Relaxed point defects in Ta3Si (P42/n)

Each is one defect in a periodic cell, named by the atoms that it adds and removes. Nearby atoms may have rearranged, and its site needn't be the most stable one. Unless it was free, the lattice is the bulk crystal's, which may come from another functional.

Ru in place of one Ta atom (RuSi16Ta47), relaxed in r2SCAN:
64
Lattice="0 0 10.3873 0 -10.1682 -5.1936 10.1682 0 5.1936" pbc="T T T"
Ta 2.732 -9.114 -2.723
Si 0.461 -7.925 -2.437
Ta 5.456 -9.536 -1.229
Si 2.844 -9.698 -0.157
Si 2.205 -5.46 -0.222
Ta 1.06 -7.771 0.113
Ta 4.002 -7.414 0.126
Ta 0.365 -4.43 1.211
Ta 3.422 -3.563 1.168
Ta 1.673 -1.515 1.173
Ta 9.539 -9.791 1.373
Ta 6.597 -8.502 1.449
Ta 5.719 -5.458 1.365
Ta 8.643 -6.762 1.453
Ta 2.346 -6.127 2.426
Ta 2.73 -9.129 2.475
Si 5.542 -2.834 2.451
Ta 7.783 -4.04 2.714
Si 0.464 -7.929 2.751
Si 4.617 -7.32 2.751
Ta 1.509 -3.416 3.739
Ta 3.55 -1.666 3.746
Ta 4.445 -4.711 3.816
Ta 0.634 -0.37 3.834
Ta 9.773 -5.697 3.946
Ta 5.452 -9.55 3.963
Ta 8.498 -8.646 4.056
Ta 6.749 -6.609 4.053
Si 2.853 -9.729 5.031
Si 2.239 -5.543 5.023
Ta 6.147 -2.723 5.08
Ta 9.134 -2.364 5.074
Ta 1.066 -7.814 5.328
Ta 4.027 -7.442 5.312
Si 7.333 -0.457 5.349
Si 7.93 -4.62 5.351
Ta 3.436 -3.555 6.313
Ta 1.676 -1.521 6.312
Ta 0.387 -4.469 6.445
Ta 4.705 -0.637 6.424
Ta 9.547 -9.802 6.569
Ta 6.603 -8.506 6.645
Ta 8.652 -6.751 6.636
Ta 5.72 -5.453 6.563
Si 5.538 -2.825 7.646
Si 9.707 -2.234 7.647
Ta 2.358 -6.128 7.656
Si 4.622 -7.318 7.944
Ta 7.817 -4.023 7.918
Ta 7.451 -1.048 7.919
Ru 1.552 -3.381 8.94
Ta 3.446 -1.758 8.933
Ta 4.477 -4.711 9.002
Ta 0.622 -0.357 9.023
Ta 8.499 -8.641 9.238
Ta 6.751 -6.614 9.244
Ta 9.798 -5.725 9.161
Ta 6.134 -2.738 10.263
Ta 9.129 -2.374 10.313
Si 7.932 -4.637 10.545
Si 7.326 -0.468 10.55
Ta 4.711 -0.647 11.606
Si 9.772 -2.316 12.896
Ta 7.472 -1.072 13.111
